Relaxed structures: NaGaBi

Shear strain was applied to NaGaBi between [100] and [010]. The strain is the decrease of the right angle between them, in hundredths of a radian. Indices refer to the conventional cell of the ordered crystal (C2/m). Only the atoms relaxed in the strained cells.

NaGaBi (C2/m), +1.2% shear strain between [100] and [010], relaxed in PBEsol (VASP):
{"group": "P-1", "cell": {"a": 4.508, "b": 5.741, "c": 7.204, "alpha": 97.59, "beta": 90.1, "gamma": 112.43}, "sites": [["Bi", "2i", 0.172, 0.3474, 0.7463], ["Ga", "2i", 0.3882, 0.7771, 0.0489], ["Na", "2i", 0.1261, 0.2395, 0.2901]]}

NaGaBi (C2/m), +2.4% shear strain between [100] and [010], relaxed in PBEsol (VASP):
{"group": "P-1", "cell": {"a": 4.508, "b": 5.716, "c": 7.204, "alpha": 97.58, "beta": 90.2, "gamma": 111.84}, "sites": [["Bi", "2i", 0.1701, 0.3474, 0.7463], ["Ga", "2i", 0.3879, 0.7771, 0.0487], ["Na", "2i", 0.1325, 0.2396, 0.2904]]}

NaGaBi (C2/m), +3.6% shear strain between [100] and [010], relaxed in PBEsol (VASP):
{"group": "P-1", "cell": {"a": 4.508, "b": 5.691, "c": 7.204, "alpha": 97.58, "beta": 90.3, "gamma": 111.25}, "sites": [["Bi", "2i", 0.1685, 0.3474, 0.7464], ["Ga", "2i", 0.3875, 0.777, 0.0486], ["Na", "2i", 0.1385, 0.2395, 0.291]]}
